Relaxed structures: P21/m HfS3(001) on I-42d CuGaS2(110)

2 cells of HfS3(001) on 1 of CuGaS2(110), with [110] along [1-11]; the film is strained by +4.5% and +2.7% in the plane and −2.0% along its normal. The learned potential PET-MAD placed the film on the substrate, for up to three pairs of terminations. DFT then relaxed up to 6 Å on each side of the interface, with the rest of the substrate held and the rest of the film rigid, and the same atoms of each slab alone.

The interface (12 Cu, 12 Ga, 12 Hf and 60 S atoms), relaxed in r2SCAN+rVV10:
96
Lattice="6.4373 0 0 -2.0646 6.0972 0 0 0 60.48" pbc="T T F"
S 3.248 2.337 6.989
S -1.048 5.406 7.313
Ga 2.928 0.373 7.834
Cu 5.068 3.237 7.842
Cu 2.353 2.87 9.01
S 0.088 2.283 9.221
S 2.195 5.25 9.188
Ga 4.312 6.092 9.186
S 3.263 2.287 11.055
Ga -1.013 3.061 11.065
S -1.018 5.346 11.072
Cu 1.143 6.093 11.05
Cu 0 0 12.941
S 0.029 2.285 12.943
Ga 2.186 3.049 12.941
S 2.218 5.337 12.939
Ga 3.219 0 14.817
S 3.25 2.288 14.818
Cu -1.032 3.049 14.817
S -1.003 5.334 14.815
Ga 0 0 16.692
S 0.031 2.288 16.691
Cu 2.186 3.049 16.692
S 2.216 5.334 16.694
Cu 3.219 0 18.568
S 3.248 2.285 18.567
Ga -1.032 3.049 18.568
S -1.001 5.337 18.57
Cu 0 0 20.444
S 0.029 2.285 20.446
Ga 2.186 3.049 20.444
S 2.218 5.337 20.442
Ga 3.219 0 22.32
S 3.25 2.288 22.322
Cu -1.032 3.049 22.32
S -1.003 5.334 22.318
Ga 0.002 0 24.203
S 0.024 2.287 24.178
Cu 2.184 3.036 24.202
S 2.22 5.326 24.183
S 3.247 2.244 26.068
Ga 5.387 3.043 26.056
S -0.995 5.333 26.081
Cu 1.176 6.042 26.079
Ga 2.012 3.326 27.626
Cu 6.367 0.036 27.887
S 0.014 2.33 27.914
S 2.162 5.454 28.006
S -1.506 5.704 30.142
S 2.684 2.693 30.229
S 4.364 1.501 30.481
S 0.161 4.513 30.55
Hf 2.364 0.608 31.869
Hf 4.556 3.681 31.863
S 0.249 2.128 32.745
S 2.445 5.191 32.746
S 3.45 2.152 33.671
S -0.801 5.198 33.681
Hf 5.593 0.613 34.561
Hf 1.342 3.662 34.561
S 1.083 1.529 36.07
S -0.588 2.757 36.066
S 3.27 4.578 36.07
S 1.598 5.806 36.066
S 5.893 0.405 39.101
S 3.317 2.23 39.086
S 1.642 3.454 39.101
S -0.934 5.278 39.086
Hf 1.39 1.314 40.601
Hf 3.576 4.362 40.601
S -0.733 2.841 41.489
S 1.454 5.89 41.489
S 2.485 2.838 42.41
S -1.766 5.887 42.41
Hf 4.61 1.318 43.301
Hf 0.359 4.367 43.301
S 2.679 0.413 44.805
S 0.1 2.235 44.809
S 4.866 3.462 44.805
S 2.287 5.283 44.809
S 4.91 1.11 47.84
S 2.334 2.935 47.825
S 0.659 4.159 47.84
S -1.917 5.983 47.825
Hf 0.407 2.019 49.34
Hf 2.593 5.067 49.34
S 2.534 0.492 50.222
S 4.72 3.541 50.222
S 5.752 0.493 51.141
S 1.501 3.542 51.141
Hf 3.623 2.021 52.027
Hf -0.628 5.07 52.027
S 1.687 1.108 53.527
S -0.885 2.94 53.538
S 3.873 4.157 53.527
S 1.302 5.989 53.538

The strained slab of P21/m HfS3(001) alone (12 Hf and 36 S atoms), relaxed in r2SCAN+rVV10:
48
Lattice="6.4373 0 0 -2.0646 6.0972 0 0 0 38.4" pbc="T T F"
S 4.288 1.538 7.602
S 2.599 2.751 7.606
S 0.037 4.587 7.602
S -1.652 5.8 7.606
Hf 2.352 0.619 9.115
Hf 4.538 3.668 9.115
S 0.227 2.143 10.002
S 2.413 5.191 10.002
S 3.446 2.143 10.926
S -0.805 5.191 10.926
Hf 5.571 0.617 11.812
Hf 1.32 3.665 11.812
S 1.062 1.533 13.321
S -0.61 2.761 13.316
S 3.248 4.582 13.321
S 1.576 5.809 13.316
S 3.295 2.233 16.337
S -0.956 5.282 16.337
S 5.871 0.409 16.352
S 1.62 3.458 16.352
Hf 1.368 1.317 17.852
Hf 3.555 4.366 17.852
S -0.754 2.845 18.74
S 1.432 5.893 18.74
S 2.463 2.842 19.662
S -1.788 5.891 19.662
Hf 4.588 1.322 20.552
Hf 0.337 4.37 20.552
S 2.658 0.417 22.056
S 0.079 2.238 22.06
S 4.844 3.466 22.056
S 2.265 5.287 22.06
S 4.888 1.114 25.091
S 2.312 2.939 25.076
S 0.637 4.163 25.091
S -1.939 5.987 25.076
Hf 0.385 2.022 26.591
Hf 2.572 5.071 26.591
S 2.512 0.496 27.473
S 4.698 3.545 27.473
S 5.73 0.497 28.392
S 1.48 3.546 28.392
Hf 3.601 2.025 29.277
Hf -0.65 5.074 29.277
S 1.666 1.112 30.778
S -0.906 2.944 30.789
S 3.852 4.161 30.778
S 1.28 5.993 30.789
